Relaxed crystal structures

RbCu4As2 (R-3m), no spin, relaxed in r2SCAN:
{"group": "R-3m", "cell": {"a": 4.096, "c": 26.895}, "sites": [["Rb", "3a", 0, 0, 0], ["Cu", "6c", 0, 0, 0.146], ["Cu", "6c", 0, 0, 0.4489], ["As", "6c", 0, 0, 0.2379]]}

RbAg4Sb2 (R-3m), relaxed in r2SCAN:
{"group": "R-3m", "cell": {"a": 4.697, "c": 28.846}, "sites": [["Rb", "3a", 0, 0, 0], ["Ag", "6c", 0, 0, 0.1445], ["Ag", "6c", 0, 0, 0.4453], ["Sb", "6c", 0, 0, 0.2437]]}

RbPt4Ge2 (R-3m), relaxed in r2SCAN:
{"group": "R-3m", "cell": {"a": 4.285, "c": 27.664}, "sites": [["Rb", "3a", 0, 0, 0], ["Pt", "6c", 0, 0, 0.1408], ["Pt", "6c", 0, 0, 0.431], ["Ge", "6c", 0, 0, 0.2308]]}

RbNi4Si2 (R-3m), no spin, relaxed in r2SCAN:
{"group": "R-3m", "cell": {"a": 3.917, "c": 26.353}, "sites": [["Rb", "3a", 0, 0, 0], ["Ni", "6c", 0, 0, 0.141], ["Ni", "6c", 0, 0, 0.4432], ["Si", "6c", 0, 0, 0.2258]]}

RbNi3Pt2Al4 (R-3m), relaxed in r2SCAN:
{"group": "R-3m", "cell": {"a": 4.123, "c": 34.843}, "sites": [["Rb", "3a", 0, 0, 0], ["Pt", "6c", 0, 0, 0.2573], ["Al", "6c", 0, 0, 0.4264], ["Ni", "6c", 0, 0, 0.1189], ["Al", "6c", 0, 0, 0.1876], ["Ni", "3b", 0, 0, 0.5]]}

RbCo2Ni2As2 (R-3m), relaxed in r2SCAN:
{"group": "R-3m", "cell": {"a": 3.953, "c": 27.3}, "sites": [["Rb", "3a", 0, 0, 0], ["Co", "6c", 0, 0, 0.1524], ["Ni", "6c", 0, 0, 0.4541], ["As", "6c", 0, 0, 0.2397]]}

RbFe4Ni3As2 (R-3m), relaxed in r2SCAN:
{"group": "R-3m", "cell": {"a": 4.001, "c": 34.81}, "sites": [["Rb", "3a", 0, 0, 0], ["As", "6c", 0, 0, 0.26], ["Ni", "6c", 0, 0, 0.4288], ["Fe", "6c", 0, 0, 0.118], ["Fe", "6c", 0, 0, 0.1896], ["Ni", "3b", 0, 0, 0.5]]}

RbFe2Pd2As2 (C2/m), relaxed in r2SCAN:
{"group": "C2/m", "cell": {"a": 7.307, "b": 4.34, "c": 9.345, "beta": 108.05}, "sites": [["Rb", "2a", 0, 0, 0], ["Fe", "4i", 0.1601, 0, 0.4428], ["Pd", "4i", 0.4581, 0, 0.3366], ["As", "4i", 0.2226, 0, 0.7134]]}

RbFe2Ni3As2 (R-3m), relaxed in r2SCAN:
{"group": "R-3m", "cell": {"a": 4.008, "c": 29.495}, "sites": [["Rb", "3a", 0, 0, 0], ["As", "6c", 0, 0, 0.4203], ["Ni", "6c", 0, 0, 0.2249], ["Fe", "6c", 0, 0, 0.1385], ["Ni", "3b", 0, 0, 0.5]]}

RbFe3Ni2As2 (R-3m), relaxed in r2SCAN:
{"group": "R-3m", "cell": {"a": 4.011, "c": 29.816}, "sites": [["Rb", "3a", 0, 0, 0], ["As", "6c", 0, 0, 0.4187], ["Ni", "6c", 0, 0, 0.2206], ["Fe", "6c", 0, 0, 0.1366], ["Fe", "3b", 0, 0, 0.5]]}
